Relaxed surfaces of PdFe6Co (P4/mmm)

Miller indices refer to the conventional cell with roughly a = 2.9 Å, c = 11.9 Å. A slab's termination, or an adsorbate's site, needn't be the most stable one. Unless it was free, the lattice is the bulk crystal's, which may come from another functional.

A (001) slab (1 Co, 6 Fe and 1 Pd atoms, net moment 19.4 μB), relaxed in r2SCAN with the first 4 atoms held:
8
Lattice="2.8647 0 0 0 2.8647 0 0 0 24.4661" pbc="T T F"
Fe 0 0 10.221
Fe 1.432 1.432 11.681
Co 0 0 13.073
Fe 1.432 1.432 14.465
Pd 0 0 7.21
Fe 1.432 1.432 8.774
Fe 0 0 15.942
Fe 1.432 1.432 17.281

A (104) slab (5 Co, 30 Fe and 5 Pd atoms, net moment 97 μB), relaxed in r2SCAN:
40
Lattice="2.8647 0 0 0 16.4958 0 0 0 22.7965" pbc="T T F"
Fe 1.432 6.38 7.017
Pd 0 8.634 7.177
Fe 0 4.354 7.254
Fe 1.432 10.846 7.303
Fe 1.432 2.288 7.374
Fe 0 12.852 7.368
Co 0 0.337 7.51
Fe 1.432 14.874 7.452
Fe 1.432 4.406 9.204
Pd 0 6.605 9.189
Fe 1.432 8.823 9.283
Fe 0 10.822 9.321
Fe 1.432 0.333 9.428
Fe 0 2.385 9.388
Fe 1.432 12.848 9.403
Co 0 14.83 9.432
Fe 0 8.762 11.317
Fe 1.432 2.357 11.398
Pd 0 4.556 11.398
Fe 1.432 6.755 11.399
Fe 1.432 10.809 11.368
Co 0 12.804 11.398
Fe 1.432 14.8 11.429
Fe 0 0.35 11.48
Fe 0 6.727 13.408
Fe 1.432 8.78 13.369
Co 0 10.779 13.364
Fe 1.432 12.761 13.394
Fe 1.432 0.29 13.514
Fe 0 14.786 13.475
Pd 0 2.508 13.607
Fe 1.432 4.707 13.592
Co 0 8.775 15.287
Fe 1.432 10.734 15.344
Fe 1.432 6.825 15.422
Fe 0 12.757 15.428
Fe 0 4.758 15.542
Fe 1.432 14.763 15.494
Pd 0 0.478 15.62
Fe 1.432 2.733 15.779

A (102) slab (4 Co, 24 Fe and 4 Pd atoms, net moment 78.4 μB), relaxed in r2SCAN:
32
Lattice="2.8647 0 0 0 13.1771 0 0 0 24.4995" pbc="T T F"
Fe 0 3.044 7.268
Fe 1.432 1.034 7.745
Fe 1.432 7.238 7.89
Pd 0 12.045 8.29
Co 0 5.406 8.509
Fe 1.432 9.793 8.754
Fe 1.432 3.542 9.136
Fe 0 1.573 9.664
Fe 0 7.998 9.683
Fe 1.432 12.826 10.249
Fe 1.432 6.03 10.368
Pd 0 10.692 10.828
Co 0 4.126 11.025
Fe 1.432 2.209 11.606
Fe 1.432 8.633 11.607
Fe 0 0.23 12.209
Fe 0 6.72 12.29
Fe 1.432 4.74 12.894
Fe 1.432 11.494 12.893
Co 0 2.823 13.474
Pd 0 9.435 13.671
Fe 1.432 0.919 14.131
Fe 1.432 7.301 14.251
Fe 0 5.376 14.836
Fe 0 12.128 14.816
Fe 1.432 3.407 15.363
Fe 1.432 10.334 15.745
Co 0 1.544 15.99
Pd 0 8.081 16.209
Fe 1.432 12.888 16.609
Fe 1.432 5.915 16.754
Fe 0 3.905 17.232

A (110) slab (6 Co, 36 Fe and 6 Pd atoms, net moment 116 μB), relaxed in r2SCAN:
48
Lattice="4.0512 0 0 0 11.8664 0 0 0 24.4081" pbc="T T F"
Pd 0 0 7.119
Fe 2.026 1.69 7.11
Fe 0 3.104 7.14
Fe 0 8.762 7.14
Fe 2.026 10.177 7.11
Fe 2.026 4.552 7.191
Fe 2.026 7.314 7.191
Co 0 5.933 7.278
Pd 2.026 0 9.145
Fe 0 1.667 9.09
Fe 2.026 3.061 9.147
Fe 2.026 8.805 9.147
Fe 0 10.199 9.09
Fe 0 4.529 9.191
Co 2.026 5.933 9.2
Fe 0 7.338 9.191
Pd 0 0 11.168
Fe 2.026 1.659 11.193
Fe 0 3.051 11.187
Fe 2.026 4.522 11.203
Co 0 5.933 11.21
Fe 2.026 7.344 11.203
Fe 0 8.815 11.187
Fe 2.026 10.207 11.193
Pd 2.026 0 13.24
Fe 0 1.659 13.215
Fe 2.026 3.051 13.221
Fe 0 4.522 13.205
Co 2.026 5.933 13.198
Fe 0 7.344 13.205
Fe 2.026 8.815 13.221
Fe 0 10.207 13.215
Fe 2.026 4.529 15.217
Co 0 5.933 15.208
Fe 2.026 7.338 15.217
Pd 0 0 15.264
Fe 2.026 1.667 15.318
Fe 0 3.061 15.261
Fe 0 8.805 15.261
Fe 2.026 10.199 15.318
Co 2.026 5.933 17.13
Fe 0 4.552 17.217
Fe 0 7.314 17.217
Pd 2.026 0 17.289
Fe 0 1.69 17.298
Fe 2.026 3.104 17.268
Fe 2.026 8.762 17.268
Fe 0 10.177 17.298

A (001) slab (4 Co, 24 Fe and 4 Pd atoms, net moment 77.6 μB), relaxed in r2SCAN:
32
Lattice="2.8647 0 0 0 11.4587 0 0 0 26.1464" pbc="T T F"
Pd 0 0.032 7.308
Pd 0 8.562 7.308
Fe 1.432 1.555 8.778
Fe 1.432 7.039 8.778
Fe 1.432 10.026 8.829
Fe 1.432 4.297 8.865
Fe 0 0.049 10.205
Fe 0 2.89 10.235
Fe 0 5.704 10.235
Fe 0 8.545 10.205
Fe 1.432 10.026 11.644
Fe 1.432 1.444 11.682
Fe 1.432 4.297 11.717
Fe 1.432 7.15 11.682
Co 0 -0.001 13.056
Co 0 2.866 13.091
Co 0 5.728 13.091
Co 0 8.595 13.056
Fe 1.432 10.026 14.429
Fe 1.432 1.421 14.465
Fe 1.432 4.297 14.502
Fe 1.432 7.173 14.465
Fe 0 2.816 15.942
Fe 0 5.778 15.942
Fe 0 8.62 15.912
Fe 0 11.433 15.912
Fe 1.432 4.297 17.318
Fe 1.432 10.026 17.281
Fe 1.432 1.31 17.369
Fe 1.432 7.284 17.369
Pd 0 2.833 18.838
Pd 0 5.761 18.838
